Relaxed structures from a DFT study of a free-standing (100) film of 7 cation layers cut from polar orthorhombic (Pmn21) HfO2; indexed on a 3.4 × 5.1 × 3.8 Å cell, bare

They can include metastable forms, forms that only their symmetry keeps from distorting, and reference structures, such as a clean host or a free molecule. Many lattices were held, and may come from another functional. Learned potentials proposed many of the starting structures, and made any amorphous part.

A film (14 Hf and 28 O atoms), relaxed in r2SCAN+rVV10:
42
Lattice="5.1313 0 0 0 7.5745 0 0 0 24.3" pbc="T T F"
O 4.872 1.225 7.038
O 2.271 2.032 7.009
O 4.872 5.012 7.038
O 2.271 5.819 7.009
Hf 1.411 0.143 7.238
Hf 1.411 3.93 7.238
Hf 3.844 1.978 8.607
Hf 3.844 5.765 8.607
O 2.85 0.112 8.741
O 2.85 3.899 8.741
O 0.389 3.251 8.804
O 0.389 7.038 8.803
O 4.767 1.375 10.415
O 4.767 5.163 10.415
Hf 1.368 0.136 10.495
O 2.295 1.998 10.46
Hf 1.368 3.923 10.495
O 2.295 5.785 10.46
O 2.842 0.09 12.15
Hf 3.792 1.995 12.15
O 0.339 3.3 12.15
O 2.842 3.878 12.15
Hf 3.792 5.783 12.15
O 0.338 7.088 12.15
Hf 1.368 0.136 13.805
O 2.295 1.998 13.841
Hf 1.368 3.923 13.805
O 2.295 5.785 13.841
O 4.767 1.375 13.885
O 4.767 5.163 13.885
O 0.389 3.251 15.497
O 0.389 7.038 15.497
O 2.85 0.112 15.559
O 2.85 3.899 15.559
Hf 3.844 1.977 15.693
Hf 3.844 5.765 15.693
Hf 1.411 0.143 17.062
Hf 1.411 3.93 17.062
O 4.872 1.226 17.262
O 2.271 2.031 17.291
O 4.872 5.013 17.262
O 2.271 5.819 17.291

A film (14 Hf and 28 O atoms), relaxed in r2SCAN+rVV10:
42
Lattice="5.1313 0 0 0 7.5745 0 0 0 25" pbc="T T F"
O 2.251 2.022 7.018
O 4.87 5.012 7.017
O 2.269 5.801 7.004
O 4.856 1.199 7.054
Hf 1.398 0.125 7.247
Hf 1.4 3.915 7.25
Hf 3.822 1.961 8.623
Hf 3.841 5.755 8.573
O 2.838 0.087 8.739
O 0.366 3.25 8.811
O 2.839 3.9 8.752
O 0.388 7.01 8.814
O 4.73 1.337 10.397
O 2.298 1.976 10.438
O 4.77 5.163 10.418
Hf 1.329 0.147 10.523
Hf 1.369 3.888 10.509
O 2.254 5.783 10.486
O 0.381 3.148 12.117
Hf 3.749 5.794 12.056
O 2.804 0.092 12.182
Hf 3.81 1.97 12.206
O 2.83 3.856 12.158
O 0.269 7.216 12.224
O 4.814 5.065 13.631
O 2.305 1.964 13.809
Hf 1.383 0.159 13.873
Hf 1.321 3.829 13.859
O 2.34 5.762 13.85
O 4.863 1.543 14.072
O 2.779 3.808 15.437
Hf 3.831 5.646 15.384
O 0.424 6.761 15.48
O 2.831 0.104 15.613
O 0.189 3.794 15.795
Hf 3.841 1.946 15.901
O 0.033 1.202 17.156
Hf 1.631 4.04 17.196
O 2.895 5.636 17.171
Hf 1.344 7.266 17.177
O 2.529 2.263 17.484
O 0.579 5.645 17.996

A film (14 Hf and 28 O atoms), relaxed in r2SCAN+rVV10:
42
Lattice="5.1313 0 0 0 7.5745 0 0 0 25.9" pbc="T T F"
O 0.59 5.754 7.007
O 2.866 2.855 7.292
O 0.096 1.376 7.656
Hf 1.682 4.288 7.859
Hf 1.283 7.404 7.873
O 2.871 5.917 8.093
Hf 3.909 2.171 8.882
O 0.134 3.877 9.147
O 2.523 0.77 9.25
O 0.393 6.899 9.588
O 2.659 3.852 9.74
Hf 4.039 5.517 9.692
O 5.081 1.828 10.819
O 2.853 6.351 11.057
Hf 1.487 0.239 11.172
Hf 1.16 3.498 11.258
O 4.92 4.959 11.493
O 2.484 1.909 11.634
O 0.052 7.43 12.616
O 2.337 4.365 12.738
Hf 4.042 1.576 12.916
Hf 3.722 5.764 12.985
O 0.296 2.975 13.162
O 2.582 7.484 13.284
O 0.149 5.432 14.267
O 2.843 2.381 14.408
Hf 1.473 3.842 14.643
Hf 1.146 7.101 14.729
O 4.911 0.99 14.844
O 2.683 5.512 15.082
Hf 3.725 1.823 16.208
O 5.105 3.489 16.16
O 2.24 0.441 16.313
O 0.109 6.571 16.65
O 2.499 3.463 16.754
Hf 3.855 5.169 17.018
O 4.894 1.423 17.808
Hf 0.951 3.053 18.041
Hf 1.35 7.511 18.028
O 2.536 5.964 18.244
O 4.898 4.486 18.608
O 2.043 1.587 18.893
